Relaxed structures: Pm-3m MgAu(100) on Fm-3m Cu(100)

5 cells of MgAu(100) on 8 of Cu(100), with [02-1] along [001]; the film is strained by −1.9% and −1.9% in the plane and +3.1% along its normal. The learned potential PET-MAD placed the film on the substrate, for up to three pairs of terminations. DFT then relaxed up to 6 Å on each side of the interface, with the rest of the substrate held and the rest of the film rigid, and the same atoms of each slab alone.

The interface (20 Au, 56 Cu and 20 Mg atoms), relaxed in r2SCAN+rVV10:
96
Lattice="5.0479 5.0479 0 -5.0479 5.0479 0 0 0 38.4" pbc="T T F"
Cu 0 2.523 7.124
Cu -2.524 5.047 7.124
Cu 0 5.047 7.124
Cu 2.524 5.047 7.124
Cu -2.524 7.571 7.124
Cu 0 7.571 7.124
Cu 2.524 7.571 7.124
Cu 0 10.095 7.124
Cu 1.261 1.261 8.842
Cu -1.263 3.784 8.842
Cu 1.261 3.784 8.842
Cu 3.785 3.785 8.842
Cu -1.263 6.308 8.842
Cu 1.261 6.308 8.842
Cu 3.785 6.308 8.842
Cu 1.261 8.832 8.842
Cu 0.001 0.001 10.62
Cu -2.523 2.525 10.62
Cu 0.001 2.525 10.62
Cu 2.525 2.525 10.62
Cu -2.523 5.049 10.62
Cu 0.001 5.049 10.62
Cu 2.525 5.049 10.62
Cu 0.001 7.573 10.62
Cu -1.262 1.262 12.374
Cu 1.262 1.262 12.374
Cu -3.786 3.786 12.374
Cu -1.262 3.786 12.374
Cu 1.262 3.786 12.374
Cu 3.786 3.786 12.374
Cu -1.262 6.31 12.374
Cu 1.262 6.31 12.374
Cu 0.016 2.527 14.135
Cu 2.53 5.031 14.126
Cu -2.533 5.061 14.124
Cu -0.003 5.061 14.122
Cu -2.512 7.575 14.139
Cu -0.017 7.567 14.137
Cu 2.512 7.563 14.138
Cu 0.006 10.082 14.121
Cu -1.267 3.829 15.834
Cu 3.805 6.257 15.845
Cu 1.3 3.804 15.91
Cu -3.756 6.312 15.917
Cu 1.226 6.282 15.9
Cu 1.22 8.829 15.9
Cu -1.282 6.337 15.969
Cu -1.252 8.806 15.982
Cu -0.034 2.601 17.515
Cu 2.577 7.504 17.479
Cu 0.025 0.107 17.712
Cu -2.575 4.919 17.677
Cu 2.546 5.047 17.71
Cu -0.059 5.059 17.689
Cu 2.47 2.511 17.844
Cu 0.083 7.559 17.811
Au -0.964 8.972 19.715
Au 0.29 1.862 19.83
Au -2.924 2.987 19.819
Au -1.677 5.996 19.759
Au 1.206 4.927 19.89
Mg -0.829 3.905 21.326
Mg -3.84 4.945 21.343
Mg 3.236 5.987 21.317
Mg 2.229 2.895 21.396
Mg 0.199 7.003 21.385
Au 0.189 1.897 22.967
Au -2.825 2.942 22.969
Au 1.209 4.945 22.958
Au -1.799 5.932 22.98
Au -0.824 9.014 22.986
Mg 2.215 2.922 24.634
Mg -0.801 3.929 24.638
Mg -3.836 4.947 24.64
Mg 3.218 5.962 24.64
Mg 0.201 6.968 24.635
Au 0.199 1.917 26.265
Au -2.829 2.926 26.265
Au 1.209 4.945 26.265
Au -1.82 5.955 26.265
Au -0.81 8.984 26.265
Mg 2.218 2.928 27.923
Mg -0.811 3.937 27.923
Mg -3.839 4.947 27.923
Mg 3.228 5.956 27.923
Mg 0.199 6.966 27.923
Au 0.198 1.918 29.651
Au -2.831 2.927 29.651
Au 1.208 4.946 29.651
Au -1.821 5.956 29.651
Au -0.811 8.985 29.651
Mg 2.216 2.928 31.192
Mg -0.813 3.937 31.192
Mg -3.841 4.947 31.192
Mg 3.226 5.956 31.192
Mg 0.197 6.966 31.192

The strained slab of Pm-3m MgAu(100) alone (20 Au and 20 Mg atoms), relaxed in r2SCAN+rVV10:
40
Lattice="5.0479 5.0479 0 -5.0479 5.0479 0 0 0 25.6" pbc="T T F"
Au 0.2 1.903 7.13
Au -2.829 2.913 7.13
Au 1.21 4.932 7.13
Au -1.819 5.942 7.13
Au -0.809 8.97 7.13
Mg 2.219 2.913 8.645
Mg -0.81 3.923 8.645
Mg -3.838 4.932 8.645
Mg 3.229 5.942 8.645
Mg 0.2 6.951 8.645
Au 0.2 1.903 10.394
Au -2.829 2.913 10.394
Au 1.21 4.932 10.394
Au -1.819 5.942 10.394
Au -0.809 8.97 10.394
Mg 2.219 2.913 12.018
Mg -0.809 3.922 12.018
Mg -3.838 4.932 12.018
Mg 3.229 5.941 12.018
Mg 0.2 6.951 12.018
Au 0.2 1.903 13.638
Au -2.828 2.913 13.638
Au 1.21 4.932 13.638
Au -1.819 5.941 13.638
Au -0.809 8.97 13.638
Mg 2.219 2.914 15.295
Mg -0.81 3.923 15.295
Mg -3.838 4.933 15.295
Mg 3.228 5.942 15.295
Mg 0.2 6.952 15.295
Au 0.199 1.904 17.023
Au -2.83 2.913 17.023
Au 1.209 4.933 17.023
Au -1.82 5.942 17.023
Au -0.81 8.971 17.023
Mg 2.217 2.914 18.565
Mg -0.812 3.923 18.565
Mg -3.841 4.933 18.565
Mg 3.227 5.942 18.565
Mg 0.198 6.952 18.565

The interface (20 Au, 56 Cu and 20 Mg atoms), relaxed in r2SCAN+rVV10:
96
Lattice="5.0479 5.0479 0 -5.0479 5.0479 0 0 0 38.4" pbc="T T F"
Cu 0 2.523 7.048
Cu -2.524 5.047 7.048
Cu 0 5.047 7.048
Cu 2.524 5.047 7.048
Cu -2.524 7.571 7.048
Cu 0 7.571 7.048
Cu 2.524 7.571 7.048
Cu 0 10.095 7.048
Cu 1.261 1.261 8.766
Cu -1.263 3.784 8.766
Cu 1.261 3.784 8.766
Cu 3.785 3.785 8.766
Cu -1.263 6.308 8.766
Cu 1.261 6.308 8.766
Cu 3.785 6.308 8.766
Cu 1.261 8.832 8.766
Cu 0.001 0.001 10.544
Cu -2.523 2.525 10.544
Cu 0.001 2.525 10.544
Cu 2.525 2.525 10.544
Cu -2.523 5.049 10.544
Cu 0.001 5.049 10.544
Cu 2.525 5.049 10.544
Cu 0.001 7.573 10.544
Cu -1.262 1.262 12.297
Cu 1.262 1.262 12.297
Cu -3.786 3.786 12.297
Cu -1.262 3.786 12.297
Cu 1.262 3.786 12.297
Cu 3.786 3.786 12.297
Cu -1.262 6.31 12.297
Cu 1.262 6.31 12.297
Cu -2.524 5.049 14.044
Cu 2.525 5.046 14.045
Cu 0.001 2.525 14.059
Cu -0.008 5.068 14.057
Cu -2.502 7.58 14.058
Cu -0.001 7.571 14.069
Cu 2.503 7.563 14.057
Cu 0.009 10.074 14.058
Cu -1.304 3.813 15.779
Cu 1.289 3.827 15.785
Cu -3.742 6.289 15.784
Cu 3.765 6.266 15.778
Cu -1.251 6.343 15.893
Cu 1.228 6.318 15.884
Cu -1.228 8.817 15.893
Cu 1.249 8.8 15.884
Cu -0.003 2.53 17.339
Cu 0.053 0.072 17.611
Cu -2.457 2.466 17.598
Cu 2.456 2.575 17.633
Cu -2.53 5.041 17.595
Cu -0.057 4.983 17.619
Cu 2.529 5.047 17.594
Cu 0.012 7.567 17.83
Mg 0.056 2.458 19.771
Mg -3.091 3.587 19.81
Mg 3.973 4.391 19.801
Mg 1.137 5.613 19.813
Mg -1.868 6.424 19.805
Au 2.021 3.442 21.445
Au -0.922 4.449 21.434
Au 3.111 6.557 21.44
Au -4.039 5.54 21.451
Au 0.04 7.533 21.463
Mg 0.041 2.475 23.142
Mg -2.983 3.501 23.086
Mg 4.06 4.497 23.087
Mg 1.067 5.505 23.082
Mg -1.976 6.494 23.082
Au 2.069 3.482 24.718
Au -0.964 4.503 24.72
Au -3.998 5.495 24.718
Au 3.061 6.516 24.72
Au 0.041 7.523 24.701
Mg 0.042 2.475 26.329
Mg -2.987 3.485 26.329
Mg 4.08 4.494 26.329
Mg 1.052 5.504 26.329
Mg -1.977 6.513 26.329
Au 2.062 3.486 27.993
Au -0.967 4.495 27.993
Au -3.996 5.505 27.993
Au 3.071 6.515 27.993
Au 0.042 7.524 27.993
Mg 0.04 2.474 29.731
Mg -2.989 3.484 29.731
Mg 4.079 4.493 29.731
Mg 1.05 5.503 29.731
Mg -1.979 6.512 29.731
Au 2.059 3.482 31.255
Au -0.969 4.492 31.255
Au -3.998 5.502 31.255
Au 3.069 6.511 31.255
Au 0.04 7.521 31.255

The strained slab of Pm-3m MgAu(100) alone (20 Au and 20 Mg atoms), relaxed in r2SCAN+rVV10:
40
Lattice="5.0479 5.0479 0 -5.0479 5.0479 0 0 0 25.6" pbc="T T F"
Mg 0.044 2.471 7.183
Mg -2.985 3.481 7.183
Mg 4.082 4.49 7.183
Mg 1.053 5.5 7.183
Mg -1.976 6.509 7.183
Au 2.063 3.481 8.688
Au -0.966 4.49 8.688
Au -3.994 5.5 8.688
Au 3.072 6.509 8.688
Au 0.044 7.519 8.688
Mg 0.044 2.471 10.387
Mg -2.985 3.481 10.387
Mg 4.082 4.49 10.387
Mg 1.053 5.5 10.387
Mg -1.975 6.509 10.387
Au 2.063 3.48 12.01
Au -0.966 4.49 12.01
Au -3.994 5.5 12.01
Au 3.073 6.509 12.01
Au 0.044 7.519 12.01
Mg 0.044 2.471 13.64
Mg -2.985 3.48 13.64
Mg 4.082 4.49 13.64
Mg 1.054 5.5 13.64
Mg -1.975 6.509 13.64
Au 2.064 3.481 15.303
Au -0.965 4.491 15.303
Au -3.994 5.5 15.303
Au 3.073 6.51 15.303
Au 0.045 7.52 15.303
Mg 0.042 2.47 17.041
Mg -2.986 3.479 17.041
Mg 4.081 4.489 17.041
Mg 1.052 5.498 17.041
Mg -1.977 6.508 17.041
Au 2.062 3.478 18.565
Au -0.967 4.488 18.565
Au -3.996 5.497 18.565
Au 3.071 6.507 18.565
Au 0.042 7.516 18.565
